Relaxed structures: Pm-3m LuPd(100) on Fm-3m CaO(100)

5 cells of LuPd(100) on 5 of CaO(100), with [01-2] along [01-3]; the film is strained by −0.2% and −0.2% in the plane and +0.3% along its normal. The learned potential PET-MAD placed the film on the substrate, for up to three pairs of terminations. DFT then relaxed up to 6 Å on each side of the interface, with the rest of the substrate held and the rest of the film rigid, and the same atoms of each slab alone.

The interface (40 Ca, 20 Lu, 40 O and 20 Pd atoms), relaxed in r2SCAN+rVV10:
120
Lattice="3.3892 6.7783 0 -6.7783 3.3892 0 0 0 44.8" pbc="T T F"
Ca -1.694 1.692 6.93
Ca -5.083 5.081 6.93
Ca -1.694 5.081 6.93
Ca 1.696 5.081 6.93
Ca -1.694 8.47 6.93
O -3.39 3.386 6.961
O -0.001 3.386 6.961
O -3.39 6.775 6.961
O -0.001 6.775 6.961
O 3.389 6.775 6.961
O -1.695 1.694 9.306
Ca -6.778 3.388 9.296
Ca -3.389 3.388 9.296
Ca 0.001 3.388 9.296
O -5.085 5.084 9.306
O -1.695 5.084 9.306
O 1.694 5.084 9.306
Ca -3.389 6.777 9.296
Ca 0.001 6.777 9.296
O -1.695 8.473 9.306
O 0 0 11.687
Ca -1.695 1.695 11.687
O -3.389 3.389 11.687
O 0 3.389 11.687
Ca -5.084 5.084 11.687
Ca -1.695 5.084 11.687
Ca 1.695 5.084 11.687
O -3.389 6.778 11.687
O 0 6.778 11.687
Ca -1.695 8.473 11.687
Ca 0 0 14.084
O -1.695 1.695 14.084
Ca -3.389 3.389 14.084
Ca 0 3.389 14.084
O -5.084 5.084 14.084
O -1.695 5.084 14.084
O 1.695 5.084 14.084
Ca -3.389 6.778 14.084
Ca 0 6.778 14.084
O -1.695 8.473 14.084
O 0 0 16.48
Ca -1.695 1.695 16.48
O -3.389 3.389 16.48
O 0 3.389 16.48
Ca -5.084 5.084 16.48
Ca -1.695 5.084 16.48
Ca 1.695 5.084 16.48
O -3.389 6.778 16.48
O 0 6.778 16.48
Ca -1.695 8.473 16.48
Ca 0 0 18.877
O -1.695 1.695 18.877
Ca -3.389 3.389 18.877
Ca 0 3.389 18.877
O -5.084 5.084 18.877
O -1.695 5.084 18.877
O 1.695 5.084 18.877
Ca -3.389 6.778 18.877
Ca 0 6.778 18.877
O -1.695 8.473 18.877
Ca -1.694 1.701 21.253
O -3.402 3.375 21.28
O 0 3.389 21.264
Ca -5.09 5.084 21.253
Ca -1.688 5.084 21.253
Ca 1.695 5.077 21.253
O -3.375 6.793 21.28
O -0.014 6.792 21.28
Ca -1.694 8.473 21.277
O -3.374 10.154 21.28
O -1.714 1.7 23.557
O -5.088 5.064 23.556
O -1.689 5.104 23.556
O 1.716 5.079 23.556
Ca -0.041 0.092 23.663
Ca -3.296 3.432 23.663
Ca 0.001 3.389 23.727
Ca -3.48 6.736 23.663
Ca 0.044 6.686 23.663
O -1.693 8.473 23.924
Pd -2.205 1.412 25.99
Pd -4.8 4.57 25.99
Pd 2.211 5.365 25.991
Pd -1.973 5.597 25.989
Lu -1.692 8.473 25.993
Pd 0.005 3.388 26.647
Lu -0.165 0.801 27.693
Lu -2.583 3.556 27.692
Lu 0.171 5.975 27.692
Lu -4.187 6.609 27.693
Pd 0.005 3.386 29.449
Pd -2.61 1.329 29.499
Pd -4.717 4.156 29.5
Pd 2.621 5.444 29.501
Pd -2.055 5.999 29.501
Lu -0.335 1.012 31.095
Lu -2.368 3.723 31.095
Lu 0.343 5.757 31.095
Lu -4.402 6.435 31.095
Lu -1.69 8.468 31.095
Pd 0.005 3.384 32.799
Pd -4.74 4.062 32.799
Pd -2.029 6.096 32.799
Pd 0.682 8.129 32.799
Pd -4.062 8.807 32.799
Lu -0.333 1.015 34.474
Lu -2.367 3.726 34.474
Lu 0.345 5.759 34.474
Lu -4.4 6.437 34.474
Lu -1.689 8.471 34.474
Pd 0.006 3.383 36.266
Pd -4.739 4.061 36.266
Pd -2.027 6.094 36.266
Pd 0.684 8.128 36.266
Pd -4.061 8.806 36.266
Lu -0.329 1.013 37.821
Lu -2.363 3.724 37.821
Lu 0.349 5.757 37.821
Lu -4.396 6.435 37.821
Lu -1.685 8.469 37.821

The strained slab of Pm-3m LuPd(100) alone (20 Lu and 20 Pd atoms), relaxed in r2SCAN+rVV10:
40
Lattice="3.3892 6.7783 0 -6.7783 3.3892 0 0 0 25.6" pbc="T T F"
Pd 0.007 3.38 7.096
Pd -4.738 4.058 7.096
Pd -2.027 6.091 7.096
Pd 0.685 8.124 7.096
Pd -4.06 8.802 7.096
Lu -0.332 1.007 8.476
Lu -2.365 3.718 8.476
Lu 0.346 5.752 8.476
Lu -4.399 6.43 8.476
Lu -1.687 8.463 8.476
Pd 0.007 3.38 10.206
Pd -4.738 4.058 10.206
Pd -2.026 6.091 10.206
Pd 0.685 8.125 10.206
Pd -4.06 8.803 10.206
Lu -0.332 1.008 11.879
Lu -2.365 3.719 11.879
Lu 0.346 5.752 11.879
Lu -4.399 6.43 11.879
Lu -1.687 8.464 11.879
Pd 0.007 3.38 13.583
Pd -4.738 4.058 13.583
Pd -2.026 6.091 13.583
Pd 0.685 8.125 13.583
Pd -4.06 8.803 13.583
Lu -0.331 1.01 15.257
Lu -2.364 3.722 15.257
Lu 0.347 5.755 15.257
Lu -4.398 6.433 15.257
Lu -1.686 8.467 15.257
Pd 0.009 3.378 17.05
Pd -4.736 4.056 17.05
Pd -2.025 6.09 17.05
Pd 0.687 8.123 17.05
Pd -4.058 8.801 17.05
Lu -0.327 1.008 18.605
Lu -2.36 3.72 18.605
Lu 0.351 5.753 18.605
Lu -4.394 6.431 18.605
Lu -1.682 8.464 18.605

The interface (40 Ca, 20 Lu, 40 O and 20 Pd atoms), relaxed in r2SCAN+rVV10:
120
Lattice="3.3892 6.7783 0 -6.7783 3.3892 0 0 0 44.8" pbc="T T F"
Ca -1.694 1.692 6.798
O -3.39 3.386 6.829
O -0.001 3.386 6.829
Ca -5.083 5.081 6.798
Ca -1.694 5.081 6.798
Ca 1.696 5.081 6.798
O -3.39 6.775 6.829
O -0.001 6.775 6.829
O 3.389 6.775 6.829
Ca -1.694 8.47 6.798
O -1.695 1.694 9.174
Ca -6.778 3.388 9.164
Ca -3.389 3.388 9.164
Ca 0.001 3.388 9.164
O -5.085 5.084 9.174
O -1.695 5.084 9.174
O 1.694 5.084 9.174
Ca -3.389 6.777 9.164
Ca 0.001 6.777 9.164
O -1.695 8.473 9.174
O 0 0 11.556
Ca -1.695 1.695 11.556
O -3.389 3.389 11.556
O 0 3.389 11.556
Ca -5.084 5.084 11.556
Ca -1.695 5.084 11.556
Ca 1.695 5.084 11.556
O -3.389 6.778 11.556
O 0 6.778 11.556
Ca -1.695 8.473 11.556
Ca 0 0 13.952
O -1.695 1.695 13.952
Ca -3.389 3.389 13.952
Ca 0 3.389 13.952
O -5.084 5.084 13.952
O -1.695 5.084 13.952
O 1.695 5.084 13.952
Ca -3.389 6.778 13.952
Ca 0 6.778 13.952
O -1.695 8.473 13.952
O 0 0 16.349
Ca -1.695 1.695 16.349
O -3.389 3.389 16.349
O 0 3.389 16.349
Ca -5.084 5.084 16.349
Ca -1.695 5.084 16.349
Ca 1.695 5.084 16.349
O -3.389 6.778 16.349
O 0 6.778 16.349
Ca -1.695 8.473 16.349
Ca 0 0 18.745
O -1.695 1.695 18.745
Ca -3.389 3.389 18.745
Ca 0 3.389 18.745
O -5.084 5.084 18.745
O -1.695 5.084 18.745
O 1.695 5.084 18.745
Ca -3.389 6.778 18.745
Ca 0 6.778 18.745
O -1.695 8.473 18.745
O -0.025 3.349 21.111
Ca -5.09 5.084 21.149
Ca -1.724 5.073 21.09
Ca 1.689 5.085 21.087
O -3.397 6.773 21.11
O -0.016 6.822 21.113
Ca -1.696 8.484 21.147
Ca -1.718 1.698 21.153
O -6.756 3.416 21.161
O -3.426 3.369 21.2
O -1.689 5.096 23.324
O 1.689 5.077 23.299
Ca -0.057 3.48 23.451
Ca -0.019 6.712 23.46
Ca 3.365 6.746 23.52
Ca -3.409 6.753 23.458
O -1.694 1.576 23.738
O -1.802 8.443 23.736
Ca -3.343 3.458 23.76
O -5.144 5.239 23.751
Lu -5.266 5.792 26.036
Lu -2.059 8.332 25.985
Lu -1.676 1.171 26.052
Lu -0.61 5.22 26.54
Lu -3.377 3.62 27.244
Pd -6.173 3.686 27.523
Pd -2.953 6.246 27.533
Pd 1.769 4.999 27.903
Pd -0.748 2.912 28.038
Pd -0.221 7.622 28.061
Lu -5.204 5.917 29.603
Lu -2.593 8.101 29.633
Lu 2.13 7.31 29.676
Lu -0.599 5.26 29.763
Lu -3.228 3.172 30.052
Pd -0.885 2.891 31.43
Pd -5.63 3.569 31.43
Pd 1.826 4.925 31.43
Pd -2.919 5.603 31.43
Pd -0.207 7.636 31.43
Lu -3.258 3.23 33.133
Lu -0.546 5.264 33.133
Lu -5.291 5.942 33.133
Lu 2.165 7.297 33.133
Lu -2.58 7.975 33.133
Pd -0.885 2.889 34.812
Pd -5.63 3.566 34.812
Pd 1.827 4.922 34.812
Pd -2.918 5.6 34.812
Pd -0.207 7.633 34.812
Lu -3.258 3.226 36.585
Lu -0.547 5.259 36.585
Lu -5.292 5.937 36.585
Lu 2.165 7.293 36.585
Lu -2.58 7.971 36.585
Pd -0.886 2.889 38.022
Pd -5.631 3.567 38.022
Pd 1.825 4.922 38.022
Pd -2.92 5.6 38.022
Pd -0.208 7.633 38.022

The strained slab of Pm-3m LuPd(100) alone (20 Lu and 20 Pd atoms), relaxed in r2SCAN+rVV10:
40
Lattice="3.3892 6.7783 0 -6.7783 3.3892 0 0 0 25.6" pbc="T T F"
Lu -3.334 3.291 7.047
Lu -0.623 5.324 7.048
Lu -5.367 6.003 7.048
Lu 2.09 7.358 7.047
Lu -2.656 8.035 7.049
Pd -0.962 2.952 8.528
Pd -5.706 3.631 8.529
Pd 1.749 4.987 8.528
Pd -2.995 5.662 8.529
Pd -0.281 7.697 8.529
Lu -3.334 3.291 10.364
Lu -0.622 5.324 10.364
Lu -5.367 6.003 10.364
Lu 2.089 7.358 10.364
Lu -2.656 8.036 10.365
Pd -0.962 2.951 12.021
Pd -5.707 3.629 12.021
Pd 1.749 4.985 12.021
Pd -2.996 5.663 12.021
Pd -0.284 7.696 12.021
Lu -3.334 3.29 13.724
Lu -0.623 5.324 13.724
Lu -5.368 6.002 13.724
Lu 2.088 7.357 13.724
Lu -2.657 8.035 13.724
Pd -0.962 2.949 15.403
Pd -5.706 3.627 15.403
Pd 1.75 4.982 15.403
Pd -2.995 5.66 15.403
Pd -0.284 7.694 15.403
Lu -3.335 3.286 17.176
Lu -0.624 5.319 17.176
Lu -5.368 5.997 17.176
Lu 2.088 7.353 17.176
Lu -2.657 8.031 17.176
Pd -0.963 2.949 18.613
Pd -5.708 3.627 18.613
Pd 1.748 4.982 18.613
Pd -2.997 5.66 18.613
Pd -0.285 7.694 18.613
